Relaxed point defects in Zn2GaLiO4 (I-4)

Each is one defect in a periodic cell, named by the atoms that it adds and removes. Nearby atoms may have rearranged, and its site needn't be the most stable one. Unless it was free, the lattice is the bulk crystal's, which may come from another functional.

O in place of one Li atom (Ga10Li9O41Zn20, charge -2, atomic moments summing to 0.9 μB), relaxed in r2SCAN:
80
Lattice="-8.9408 4.4704 0 -4.4704 -8.9408 0 4.4704 0 8.9721" pbc="T T T"
Ga -11.268 -2.188 0.027
Zn -8.895 4.416 0.101
Zn -9.127 -4.289 0.223
O -5.637 -1.169 1.038
O -3.294 1.178 0.991
O -5.584 -5.715 1.063
O -10.193 -5.648 1.139
O -3.322 -3.326 1.055
O -1.214 -1.214 1.087
O -10.179 -1.113 1.086
O -7.798 1.094 1.051
O -12.208 -3.318 1.155
O -7.814 -3.127 1.22
Li -6.728 -4.497 2.153
Zn -4.505 -2.248 2.197
Li -6.685 -0.003 2.2
Li -2.285 -0.001 2.171
Zn -9.007 2.109 2.176
Zn -4.436 2.223 2.179
Zn -4.496 -6.729 2.28
Li -11.207 -4.466 2.343
Li -2.313 -4.49 2.267
Zn -9.02 -2.101 2.332
O 1.001 -1.203 3.285
O -7.883 -5.535 3.355
O -10.008 -3.353 3.43
O -5.556 -3.414 3.36
O -1.139 -3.441 3.401
O -3.435 -1.08 3.371
O -7.836 -0.974 3.413
O -1.139 1.007 3.371
O -5.535 1.075 3.365
O -3.426 -5.567 3.459
Zn -6.727 -2.25 4.438
Ga -0.073 -0.13 4.379
Ga -8.934 -4.454 4.461
Ga -4.541 -4.507 4.497
Ga 0.021 -4.399 4.498
Zn -2.328 -2.292 4.481
Ga -4.502 -0.01 4.456
Zn -2.267 2.207 4.474
Zn -6.669 2.317 4.455
Zn -2.303 -6.677 4.691
O 1.267 0.673 5.241
O -5.699 -5.488 5.497
O -5.558 -1.086 5.545
O -1.137 -1.13 5.521
O -7.834 1.144 5.549
O -0.989 -5.478 5.569
O -7.881 -3.373 5.554
O -3.47 -3.437 5.575
O -3.437 1.036 5.55
O -5.454 3.375 5.567
Li -0.004 -6.707 6.728
Zn -2.33 -4.571 6.745
Li -4.525 -2.282 6.729
Li 0.01 -2.193 6.696
Zn -6.723 0.007 6.697
Zn -2.258 -0.031 6.708
Li -4.455 2.225 6.728
Zn -6.749 -4.484 6.753
Zn 2.282 0.095 6.75
O -3.037 -6.599 6.955
O -1.131 -3.231 7.833
O -3.357 -1.232 7.848
O 1.196 -1.164 7.848
O -5.735 -3.259 7.921
O -7.806 -1.129 7.87
O -1.269 1.061 7.931
O -5.637 1.154 7.866
O -3.315 3.267 7.919
O -0.998 -7.849 7.956
O -3.1 -5.019 8.47
Ga -2.274 -6.683 8.784
Zn -0.091 -4.463 8.946
Ga 2.21 -2.257 8.934
Zn -4.485 -0.05 8.926
Zn 0.009 0.003 8.897
Ga -2.26 -2.269 8.951
Ga -2.234 2.194 8.97

O in place of one Zn atom (Ga10Li10O41Zn19, charge -2), loosely relaxed in r2SCAN:
80
Lattice="-8.9408 4.4704 0 -4.4704 -8.9408 0 4.4704 0 8.9721" pbc="T T T"
Zn -8.979 -4.468 0.012
Ga -2.227 -2.25 0.001
Zn -4.42 -0.053 0.003
O -3.84 -7.872 0.403
O -3.352 -3.372 1.032
O -10.126 -1.139 1.011
O -10.102 -5.68 1.091
O -5.695 -5.616 1.085
O -7.797 -3.293 1.091
O -5.642 -1.195 1.078
O -7.743 1.13 1.082
O -3.285 1.149 1.074
O -1.342 -1.27 1.204
O -11.84 -3.131 1.642
Zn -8.957 2.266 2.145
Li -6.737 -4.468 2.242
Li -2.258 -4.486 2.203
Zn -4.451 -2.282 2.209
Zn -9.027 -2.227 2.208
Li -6.704 -0.023 2.222
Li -2.217 -0.014 2.208
Zn -4.436 2.207 2.234
Zn -4.547 -6.678 2.256
Li -11.077 -4.626 2.357
O -7.866 -5.554 3.422
O -3.417 -5.499 3.426
O -5.558 -3.409 3.393
O -1.078 -3.428 3.363
O -7.887 -1.08 3.371
O -3.424 -1.095 3.385
O 1.059 -1.126 3.405
O -5.54 1.038 3.383
O -1.108 1.06 3.409
O -9.964 -3.417 3.46
Zn -2.23 -2.26 4.436
Ga -8.96 -0.006 4.446
Ga -0.014 -0.027 4.444
Zn -2.265 -6.727 4.482
Ga -8.913 -4.487 4.537
Ga -4.488 -4.452 4.505
Zn -6.728 -2.241 4.464
Ga -4.474 -0.032 4.465
Zn -6.707 2.203 4.475
Zn -2.229 2.236 4.542
O -3.438 -7.905 5.528
O -1.085 -5.527 5.53
O 1.046 -3.414 5.538
O -1.083 -1.094 5.538
O -3.412 1.023 5.545
O -5.543 3.357 5.547
O -5.525 -5.531 5.583
O -7.843 -3.4 5.579
O -3.416 -3.373 5.574
O -5.553 -1.085 5.55
Li -4.461 -6.727 6.741
Zn -2.273 -4.514 6.719
Li -0.025 -2.26 6.702
Li -8.944 -2.242 6.721
Li -4.49 -2.233 6.737
Zn -6.709 0.017 6.705
Zn -2.214 0.007 6.728
Zn 2.243 -0.031 6.742
Li -4.481 2.214 6.727
Zn -6.765 -4.496 6.821
O -1.303 -7.615 7.646
O -3.201 3.066 7.704
O 1.144 -1.238 7.848
O -7.793 -1.117 7.832
O -3.351 -5.614 7.916
O -5.646 -3.283 7.898
O -1.209 -3.303 7.86
O -3.31 -1.168 7.871
O -1.103 1.098 7.905
O -5.641 1.16 7.857
Ga -2.203 -6.751 8.925
Zn -0.053 -4.5 8.928
Ga -6.801 -2.255 8.938
Ga -2.232 2.21 8.938
Ga -2.259 -2.24 8.963
Zn -4.474 0.021 8.952

O in place of one Zn atom (Ga10Li10O41Zn19, charge -4), loosely relaxed in r2SCAN:
80
Lattice="-8.9408 4.4704 0 -4.4704 -8.9408 0 4.4704 0 8.9721" pbc="T T T"
Zn -4.562 -4.518 0.009
Ga -6.76 -2.237 0.028
Zn -4.352 -0.045 0.022
Zn -9.001 -4.406 0.064
Ga -11.497 -2.295 0.054
O -4.455 -7.375 0.161
O -10.182 -0.964 0.909
O -3.371 -3.337 1.048
O -3.164 1.13 1.033
O -10.054 -5.716 1.144
O -1.299 -1.293 1.134
O -5.627 -1.177 1.074
O -7.696 1.099 1.061
O -5.78 -5.441 1.218
O -7.886 -3.178 1.159
O -11.395 -3.001 1.763
Zn -4.366 -6.834 2.087
Zn -8.949 2.207 2.09
Li -2.299 -4.497 2.187
Zn -9.391 -2.262 2.162
Zn -4.49 -2.289 2.23
Li -6.718 -0.065 2.229
Li -2.185 -0.055 2.156
Zn -4.293 2.198 2.196
Li -6.819 -4.377 2.304
Li -11 -4.608 2.413
O -1.097 -3.407 3.333
O -7.958 -1.104 3.347
O -5.47 1.027 3.34
O -1.088 1.019 3.306
O -7.861 3.286 3.338
O -3.439 -5.517 3.437
O -3.402 -1.107 3.373
O -7.827 -5.585 3.492
O -5.585 -3.367 3.459
O -9.888 -3.466 3.678
Ga -0.053 -0.11 4.336
Ga -0.039 -4.469 4.418
Zn -6.66 2.178 4.412
Zn -2.276 -6.755 4.531
Zn -6.582 -6.749 4.495
Ga -4.502 -4.478 4.5
Zn -2.277 -2.324 4.452
Zn -6.819 -2.217 4.488
Ga -4.434 -0.032 4.463
Ga -8.844 -4.547 4.662
O -3.53 -7.996 5.416
O -1.124 -5.445 5.51
O -5.55 -1.064 5.523
O -1.09 -1.15 5.494
O -3.34 1.008 5.534
O -7.88 1.077 5.479
O -5.479 -5.583 5.618
O -3.461 -3.386 5.604
O -5.515 3.257 5.588
O -7.789 -3.433 5.688
Zn 2.146 -0.133 6.641
Li -0.044 -2.31 6.691
Zn -6.703 0.041 6.682
Zn -2.139 -0.017 6.721
Li -4.207 -6.789 6.838
Zn -2.295 -4.545 6.782
Li -4.55 -2.234 6.779
Li -4.403 2.197 6.754
Li -0.024 -6.831 6.924
Zn -6.656 -4.538 6.861
O -1.768 -7.417 7.236
O 1.121 -1.29 7.837
O -3.28 -1.166 7.838
O -7.798 -1.019 7.798
O -5.61 1.197 7.803
O -3.164 3.082 7.784
O -1.226 -3.274 7.886
O -1.047 1.083 7.905
O -5.728 -3.239 7.964
O -3.326 -5.532 8.064
Zn -4.451 0.025 8.899
Ga -1.895 -6.791 8.954
Ga 2.241 -2.296 8.952
Ga -2.153 2.189 8.965

O in place of one Zn atom (Ga10Li10O41Zn19, charge -1, atomic moments summing to 0.9 μB), loosely relaxed in r2SCAN:
80
Lattice="-8.9408 4.4704 0 -4.4704 -8.9408 0 4.4704 0 8.9721" pbc="T T T"
Zn -8.961 -4.469 0.008
Ga -2.233 -2.247 0.03
Zn -4.436 -0.052 0.007
O -12.783 -3.875 0.123
O -5.676 -5.659 1.075
O -10.126 -5.627 1.094
O -3.346 -3.385 1.055
O -7.78 -3.308 1.09
O -5.642 -1.194 1.09
O -10.068 -1.126 1.076
O -7.731 1.161 1.107
O -3.322 1.161 1.094
O -12.112 -3.155 1.177
O -1.361 -1.265 1.241
Li -6.724 -4.48 2.239
Li -2.236 -4.468 2.23
Zn -4.444 -2.271 2.225
Zn -0.02 -2.19 2.174
Li -6.695 -0.014 2.238
Li -2.252 -0.014 2.235
Zn -4.482 2.23 2.242
Zn -4.599 -6.668 2.309
Li -11.158 -4.531 2.285
Zn -8.943 -2.234 2.25
O -3.399 -5.561 3.396
O -7.877 -5.543 3.409
O -10.02 -3.412 3.399
O -5.541 -3.43 3.39
O -1.061 -3.427 3.384
O -7.855 -1.078 3.399
O -3.437 -1.084 3.411
O 1.059 -1.064 3.394
O -5.555 1.056 3.402
O -1.113 1.057 3.434
Zn -2.222 -2.245 4.434
Zn -2.244 -6.732 4.527
Ga -8.95 -4.477 4.498
Ga -4.468 -4.482 4.489
Zn -6.697 -2.259 4.478
Ga -8.944 -0.009 4.464
Ga -4.491 -0.015 4.485
Ga -0.015 -0.016 4.49
Zn -6.725 2.235 4.469
Zn -2.264 2.244 4.549
O -3.39 -3.404 5.548
O -3.422 -7.899 5.569
O -5.529 -5.533 5.576
O -1.06 -5.544 5.553
O -7.869 -3.403 5.555
O 1.049 -3.398 5.55
O -5.553 -1.086 5.574
O -1.086 -1.091 5.563
O -3.429 1.041 5.57
O -5.552 3.379 5.55
Li -4.476 -6.723 6.744
Zn -2.253 -4.511 6.722
Li -8.931 -2.268 6.74
Li -0.018 -2.253 6.721
Li -4.44 -2.239 6.701
Zn -6.714 0.03 6.705
Zn -2.226 0.013 6.735
Li -4.497 2.234 6.747
Zn -6.766 -4.479 6.781
Zn 2.263 -0.032 6.778
O -1.278 -7.626 7.72
O -3.206 3.112 7.733
O -3.354 -5.617 7.903
O -5.609 -3.277 7.866
O -1.194 -3.317 7.871
O -7.781 -1.154 7.862
O -3.309 -1.173 7.885
O 1.151 -1.231 7.87
O -1.117 1.112 7.913
O -5.648 1.151 7.888
Ga -2.26 -6.746 8.939
Ga -6.606 -2.124 8.879
Ga -2.224 2.226 8.949
Zn -0.043 -4.499 8.952
Ga -2.242 -2.244 8.968
Zn -4.427 0.056 8.966

O in place of one Zn atom (Ga10Li10O41Zn19, charge -3, atomic moments summing to 0.9 μB), loosely relaxed in r2SCAN:
80
Lattice="-8.9408 4.4704 0 -4.4704 -8.9408 0 4.4704 0 8.9721" pbc="T T T"
Zn -8.966 -4.46 0.023
Ga -6.726 -2.243 0.002
Zn -4.373 -0.034 0.005
Ga -11.459 -2.337 0.074
O -4.429 -7.562 0.177
O -3.349 -3.35 1.04
O -10.154 -1.087 0.972
O -3.19 1.132 1.045
O -10.068 -5.707 1.117
O -7.825 -3.245 1.112
O -5.613 -1.188 1.066
O -7.721 1.105 1.078
O -5.741 -5.497 1.172
O -1.314 -1.281 1.179
O -11.685 -3.044 1.77
Zn -4.487 -6.766 2.145
Zn -8.946 2.238 2.127
Li -2.284 -4.507 2.198
Zn -4.456 -2.288 2.224
Zn -9.153 -2.22 2.186
Li -6.689 -0.043 2.216
Li -2.195 -0.043 2.197
Zn -4.34 2.196 2.203
Li -6.774 -4.412 2.283
Li -11.05 -4.603 2.369
O -7.905 -1.081 3.348
O -3.458 -5.483 3.439
O -5.57 -3.374 3.431
O -1.09 -3.414 3.353
O 1.075 -1.157 3.385
O -3.407 -1.107 3.395
O -5.486 1.026 3.355
O -1.112 1.043 3.375
O -7.837 -5.572 3.454
O -9.894 -3.437 3.538
Zn -2.281 -6.738 4.426
Ga -0.028 -0.057 4.392
Ga -8.962 0.004 4.423
Zn -6.671 2.176 4.435
Zn -6.641 -6.721 4.533
Ga -4.506 -4.452 4.52
Zn -2.253 -2.297 4.467
Zn -6.759 -2.211 4.474
Ga -4.447 -0.033 4.475
Ga -8.872 -4.514 4.588
O -3.47 -7.932 5.469
O -1.098 -5.499 5.49
O -1.074 -1.116 5.523
O -7.872 1.054 5.512
O -5.511 -5.548 5.623
O -7.804 -3.412 5.616
O -3.441 -3.381 5.617
O -5.547 -1.071 5.551
O -3.377 1.02 5.552
O -5.52 3.305 5.554
Zn -2.273 -4.552 6.744
Li -0.023 -2.288 6.694
Li -8.93 -2.227 6.712
Zn 2.179 -0.099 6.664
Zn -6.705 0.015 6.722
Zn -2.182 -0.01 6.729
Li -4.442 2.207 6.749
Li -4.375 -6.737 6.776
Li -4.545 -2.244 6.795
Zn -6.74 -4.514 6.852
O -1.487 -7.514 7.362
O 1.143 -1.261 7.84
O -7.794 -1.089 7.837
O -5.62 1.175 7.841
O -3.205 3.086 7.776
O -1.206 -3.297 7.86
O -3.293 -1.171 7.863
O -1.079 1.095 7.903
O -3.3 -5.61 7.997
O -5.729 -3.284 7.979
Zn -4.477 0.002 8.944
Ga -1.981 -6.793 8.952
Zn -0.063 -4.502 8.962
Ga 2.253 -2.266 8.967
Ga -2.198 2.195 8.958

O in place of one Zn atom (Ga10Li10O41Zn19, charge +1, atomic moments summing to 0.9 μB), loosely relaxed in r2SCAN:
80
Lattice="-8.9408 4.4704 0 -4.4704 -8.9408 0 4.4704 0 8.9721" pbc="T T T"
Zn -8.936 -4.473 0.043
Ga -6.708 -2.242 0.025
Ga -2.233 -2.24 0.011
Zn -8.913 0.025 0.012
Zn -4.499 -0.031 0.003
Ga -6.7 2.237 0.024
O -5.369 -5.866 0.948
O -3.542 -7.579 0.953
O -10.144 -5.598 1.113
O -7.736 -3.343 1.118
O -3.288 -3.315 1.097
O -10.093 -1.154 1.099
O -5.64 -1.181 1.105
O -1.177 -1.164 1.093
O -3.312 1.148 1.088
O -7.763 1.173 1.108
O -4.463 -6.713 1.741
Zn -4.478 2.246 2.247
Li -11.189 -4.463 2.311
Li -6.704 -4.456 2.327
Li -2.224 -4.464 2.264
Zn -8.923 -2.243 2.261
Zn -4.467 -2.249 2.268
Zn -0.003 -2.231 2.266
Li -6.699 -0.007 2.26
Li -2.245 -0.017 2.252
O -7.859 -5.534 3.394
O -10.015 -3.41 3.402
O -5.538 -3.426 3.414
O -1.069 -3.394 3.418
O -7.866 -1.066 3.412
O -3.391 -1.086 3.413
O 1.062 -1.037 3.402
O -5.527 1.058 3.396
O -3.263 -5.432 3.513
O -1.224 0.965 3.503
Zn -6.708 2.234 4.448
Zn -6.7 -6.689 4.503
Zn -2.24 -6.716 4.495
Ga -8.935 -4.473 4.483
Ga -4.465 -4.477 4.51
Ga -0.004 -4.472 4.49
Zn -6.692 -2.229 4.491
Zn -2.238 -2.245 4.521
Ga -4.445 0.002 4.483
Ga -0.022 0.002 4.501
O -5.522 3.372 5.549
O -3.422 -7.867 5.577
O -5.532 -5.538 5.599
O -1.055 -5.548 5.586
O -7.867 -3.402 5.563
O -3.42 -3.392 5.619
O 1.061 -3.376 5.554
O -5.51 -1.075 5.567
O -1.063 -1.085 5.607
O -3.406 1.077 5.591
Li -4.475 -6.706 6.737
Zn -6.706 -4.461 6.727
Zn -2.233 -4.477 6.724
Li -8.929 -2.244 6.692
Li -4.468 -2.23 6.747
Li -0.005 -2.242 6.727
Zn 2.189 -0.072 6.662
Zn -2.238 -0.002 6.743
Zn -6.655 0.061 6.662
Li -4.459 2.233 6.722
O -1.178 -7.822 7.798
O -7.75 -1.13 7.803
O -1.172 -3.323 7.917
O -3.307 -1.179 7.916
O 1.156 -1.188 7.901
O -5.621 1.179 7.9
O -1.162 1.178 7.91
O -3.293 3.314 7.91
O -3.266 -5.635 7.951
O -5.666 -3.311 7.951
Ga -2.271 -6.85 8.895
Zn 0.109 -4.393 8.874
Ga -6.659 -2.101 8.904
Zn 4.37 -0.088 8.873

O in place of one Ga atom (Ga9Li10O41Zn20, charge +1), loosely relaxed in r2SCAN:
80
Lattice="-8.9408 4.4704 0 -4.4704 -8.9408 0 4.4704 0 8.9721" pbc="T T T"
Ga -6.706 -6.717 0.016
Zn -8.94 -4.458 0.007
Zn -4.484 -4.497 0.018
Ga -2.243 -2.26 0.004
Zn -4.455 0.002 0.031
Zn -0.012 -0.015 -0.001
Ga -6.708 2.257 0.037
O -5.631 -5.67 1.119
O -10.104 -5.618 1.102
O -12.251 -3.319 1.081
O -7.754 -3.304 1.078
O -3.31 -3.323 1.096
O -10.106 -1.182 1.072
O -5.649 -1.157 1.081
O -1.188 -1.18 1.08
O -7.781 1.146 1.069
O -3.293 1.16 1.114
Li -2.237 -4.514 2.229
Zn -4.513 -2.258 2.228
Zn -8.937 -2.247 2.245
Li -2.257 -0.053 2.226
Li -6.715 0.002 2.247
Zn -8.945 2.238 2.225
Zn -4.45 -6.751 2.275
Li -6.706 -4.48 2.254
Li -11.177 -4.438 2.254
Zn -4.47 2.244 2.259
O -7.807 3.326 3.312
O -3.406 -5.553 3.412
O -7.866 -5.536 3.425
O -10.014 -3.405 3.406
O -5.542 -3.418 3.418
O -1.062 -3.419 3.396
O -7.866 -1.07 3.4
O -3.425 -1.058 3.394
O -5.554 1.073 3.41
O -1.142 1.051 3.416
Zn -2.341 -2.34 4.307
Zn -6.71 -6.675 4.528
Zn -2.262 -6.746 4.494
Ga -8.959 -4.473 4.499
Ga -4.475 -4.489 4.497
Zn -6.72 -2.251 4.49
Ga -8.938 -0.026 4.49
Ga -4.505 -0.002 4.488
O -0.167 -0.018 4.527
Zn -6.729 2.25 4.49
O -0.936 -0.77 5.279
O -1.076 -5.558 5.56
O -5.537 -5.535 5.598
O -7.89 -3.402 5.579
O -3.382 -3.393 5.56
O 1.048 -3.401 5.571
O -5.542 -1.084 5.574
O -3.419 1.074 5.559
O -5.55 3.391 5.581
O -3.376 -7.776 5.7
Li -0.018 -6.72 6.731
Zn -6.724 -4.455 6.744
Zn -2.228 -4.496 6.733
Li -4.469 -2.242 6.72
Zn -6.723 -0.022 6.731
Zn 2.212 -0.013 6.729
Li -4.503 2.25 6.74
Li -4.495 -6.671 6.771
Li 0.102 -2.309 6.794
Zn -2.33 0.161 6.824
O -3.269 -1.173 7.845
O -1.18 -7.789 7.896
O -3.301 -5.636 7.914
O -5.629 -3.296 7.888
O -1.15 -3.297 7.871
O -7.797 -1.183 7.891
O 1.152 -1.182 7.9
O -5.643 1.153 7.884
O -1.149 1.186 7.921
O -3.309 3.286 7.894
Ga -6.718 -2.246 8.968
Ga -2.223 -2.24 8.965
Zn -4.482 -0.02 8.967

O in place of one Ga atom (Ga9Li10O41Zn20, charge -1), loosely relaxed in r2SCAN:
80
Lattice="-8.9408 4.4704 0 -4.4704 -8.9408 0 4.4704 0 8.9721" pbc="T T T"
Ga -6.69 -6.717 0.019
Zn -4.503 -4.493 0.008
Zn -8.938 -4.437 0.043
Ga -11.197 -2.23 0.024
Zn -0.006 -0.017 0.048
Ga -6.701 2.244 0.046
O -5.62 -5.663 1.133
O -10.087 -5.624 1.099
O -12.235 -3.309 1.118
O -7.736 -3.266 1.084
O -3.316 -3.327 1.076
O -10.09 -1.158 1.062
O -5.632 -1.156 1.061
O -1.189 -1.203 1.086
O -7.772 1.126 1.061
O -3.308 1.159 1.09
Li -2.241 -4.505 2.229
Zn -4.511 -2.267 2.222
Zn -8.926 -2.21 2.249
Li -2.272 -0.074 2.243
Li -6.688 0.016 2.24
Zn -4.492 -6.806 2.338
Li -6.707 -4.483 2.254
Li -11.17 -4.447 2.289
Zn 0.018 -2.218 2.271
Zn -4.46 2.235 2.27
O -7.71 3.287 3.279
O -7.877 -5.514 3.427
O -3.413 -5.548 3.393
O -9.984 -3.373 3.401
O -5.549 -3.425 3.417
O -1.079 -3.441 3.378
O -7.833 -1.051 3.397
O -3.457 -1.1 3.394
O -5.522 1.051 3.416
O -1.296 1.08 3.372
O -0.504 -0.349 4.197
Zn -2.309 -2.323 4.387
Zn -2.286 -6.767 4.532
Ga -8.961 -4.452 4.507
Ga -4.48 -4.511 4.494
Zn -6.71 -2.246 4.493
Ga -8.92 0.007 4.475
Ga -4.479 -0.012 4.5
Zn -6.694 2.278 4.498
Zn -2.256 2.261 4.551
O -1.154 -0.976 5.343
O -5.569 -5.511 5.611
O -1.02 -5.525 5.558
O -7.882 -3.383 5.588
O -3.41 -3.429 5.574
O 1.076 -3.389 5.567
O -5.538 -1.09 5.587
O -3.441 1.075 5.595
O -5.51 3.405 5.611
O -3.313 -7.629 5.809
Li -0.033 -6.716 6.738
Zn -2.217 -4.524 6.717
Li -4.46 -2.248 6.727
Li 0.058 -2.207 6.682
Zn -6.727 -0.014 6.727
Zn -2.189 0.106 6.711
Zn 2.185 0.051 6.69
Li -4.457 -6.652 6.778
Zn -6.733 -4.443 6.768
Li -4.485 2.249 6.759
O -1.139 -3.281 7.849
O -3.246 -1.155 7.815
O -1.128 -7.782 7.949
O -5.635 -3.28 7.914
O -7.792 -1.177 7.899
O 1.162 -1.19 7.88
O -5.642 1.15 7.881
O -1.153 1.196 7.919
O -3.302 3.298 7.923
O -3.275 -5.573 7.975
Ga -2.213 -2.223 8.937
Zn -4.446 -0.013 8.93
Ga 2.226 -2.256 8.962
Zn 0.028 0.005 8.956

O in place of one Ga atom (Ga9Li10O41Zn20, charge -3), relaxed in r2SCAN:
80
Lattice="-8.9408 4.4704 0 -4.4704 -8.9408 0 4.4704 0 8.9721" pbc="T T T"
Zn -4.509 -4.517 0.026
Zn -8.935 -4.404 0.044
Ga -11.2 -2.222 0.029
Zn -0.036 0.023 0.064
Ga -6.723 2.272 0.076
O -5.64 -1.154 1.047
O -3.387 1.16 1.011
O -10.058 -5.604 1.08
O -5.658 -5.648 1.088
O -12.231 -3.295 1.112
O -7.737 -3.251 1.099
O -3.324 -3.322 1.072
O -1.248 -1.181 1.055
O -10.126 -1.135 1.086
O -7.811 1.137 1.062
Li -6.719 -4.504 2.245
Zn -4.518 -2.256 2.228
Zn -0.157 -2.279 2.219
Zn -8.888 -2.151 2.234
Li -2.333 -0.029 2.218
Li -6.675 0.064 2.246
Zn -4.559 -6.855 2.349
Li -2.292 -4.503 2.254
Li -11.169 -4.389 2.341
Zn -4.441 2.243 2.272
O -7.565 3.032 2.933
O -1.412 1.132 3.209
O -3.445 -5.557 3.366
O -7.904 -5.481 3.426
O -1.139 -3.454 3.39
O -5.577 -3.425 3.396
O -9.913 -3.3 3.4
O -3.461 -1.12 3.399
O -7.815 -0.997 3.397
O -5.501 1.073 3.442
O 1.229 -0.357 4.03
Zn -2.338 -6.818 4.47
Ga -4.508 -4.527 4.477
Ga -8.948 -4.423 4.514
Ga 0 -4.437 4.479
Zn -6.705 -2.224 4.482
Zn -2.234 -2.204 4.531
Ga -4.439 0.004 4.507
Zn -2.226 2.183 4.494
Zn -6.69 2.327 4.572
O -1.025 -5.518 5.545
O -5.623 -5.505 5.594
O -3.468 -3.46 5.561
O -7.874 -3.343 5.598
O -5.525 -1.087 5.578
O -7.843 1.074 5.558
O -3.452 1.086 5.634
O -5.444 3.43 5.664
O -1.211 -1.31 5.778
O -3.284 -7.483 5.913
Zn 2.129 0.041 6.625
Li -0.062 -6.703 6.733
Zn -2.246 -4.515 6.683
Li -4.452 -2.253 6.716
Li -0.009 -2.255 6.698
Zn -6.714 -0.022 6.712
Zn -2.157 0.001 6.66
Li -4.54 -6.61 6.802
Zn -6.749 -4.443 6.769
Li -4.448 2.252 6.782
O -1.149 -7.776 7.937
O -1.163 -3.355 7.903
O -5.649 -3.267 7.91
O -7.782 -1.171 7.891
O -3.347 -1.179 7.89
O 1.14 -1.189 7.853
O -5.662 1.165 7.877
O -1.237 1.22 7.912
O -3.312 -5.544 7.965
O -3.323 3.335 7.958
Ga -2.222 -2.225 8.911
Ga 2.181 -2.244 8.933
Zn -4.474 -0.003 8.933
Zn -0.036 0.013 8.871
Ga -2.258 -6.709 8.962

O in place of one Ga atom (Ga9Li10O41Zn20, charge -2, atomic moments summing to 0.9 μB), loosely relaxed in r2SCAN:
80
Lattice="-8.9408 4.4704 0 -4.4704 -8.9408 0 4.4704 0 8.9721" pbc="T T T"
Zn -4.488 -8.918 0.032
Ga -6.716 -6.708 0.005
Zn -4.486 -4.511 0.043
Zn -8.933 -4.443 0.013
Ga -11.174 -2.214 0.01
Ga -2.253 -2.245 0.004
Zn -8.925 0.012 0.014
Ga -6.715 2.261 0.027
O -3.374 1.152 1.017
O -5.643 -5.654 1.092
O -10.093 -5.614 1.086
O -12.219 -3.297 1.073
O -7.76 -3.287 1.098
O -3.3 -3.322 1.095
O -5.648 -1.168 1.063
O -1.186 -1.176 1.081
O -10.115 -1.143 1.1
O -7.777 1.185 1.114
Li -6.714 -4.512 2.249
Li -11.117 -4.371 2.224
Zn -4.51 -2.263 2.235
Zn -8.912 -2.201 2.247
Li -6.682 0.013 2.239
Li -2.312 -0.04 2.213
Zn -4.436 2.238 2.248
Zn -4.506 -6.843 2.335
Li -2.26 -4.487 2.266
Zn -0.073 -2.243 2.256
O -1.379 1.142 3.196
O -7.644 3.295 3.198
O -7.906 -5.511 3.429
O -3.422 -5.545 3.372
O -9.971 -3.358 3.404
O -5.579 -3.427 3.4
O -1.086 -3.42 3.395
O -3.448 -1.112 3.392
O -7.843 -1.03 3.404
O -5.525 1.062 3.409
O 0.686 -0.016 3.837
Zn -2.303 -6.755 4.493
Ga -4.499 -4.517 4.474
Ga 0 -4.451 4.493
Ga -8.952 -4.445 4.506
Zn -6.708 -2.235 4.488
Zn -2.218 -2.194 4.529
Ga -4.444 -0.007 4.492
Zn -2.216 2.177 4.495
Zn -6.657 2.22 4.552
O -5.597 -5.524 5.583
O -1.04 -5.519 5.56
O -7.889 -3.367 5.593
O -3.459 -3.447 5.557
O -5.531 -1.081 5.569
O -7.839 1.063 5.57
O -3.456 1.084 5.613
O -5.54 3.423 5.599
O -3.306 -7.615 5.805
O -1.196 -1.326 5.801
Li -0.043 -6.696 6.74
Zn -2.246 -4.476 6.702
Zn -6.725 -4.45 6.747
Li 0.002 -2.265 6.736
Li -4.442 -2.239 6.717
Zn -6.685 -0.012 6.735
Zn -2.176 -0.019 6.659
Zn 2.145 0.037 6.704
Li -4.521 -6.671 6.754
Li -4.472 2.253 6.755
O -1.153 -7.776 7.924
O -3.311 -5.595 7.929
O -1.164 -3.362 7.93
O -5.635 -3.279 7.896
O -7.77 -1.163 7.888
O -3.348 -1.165 7.92
O 1.163 -1.198 7.896
O -5.634 1.17 7.903
O -1.222 1.197 7.898
O -3.323 3.323 7.919
Ga -2.236 -2.238 8.932
Zn -0.041 -0.006 8.895
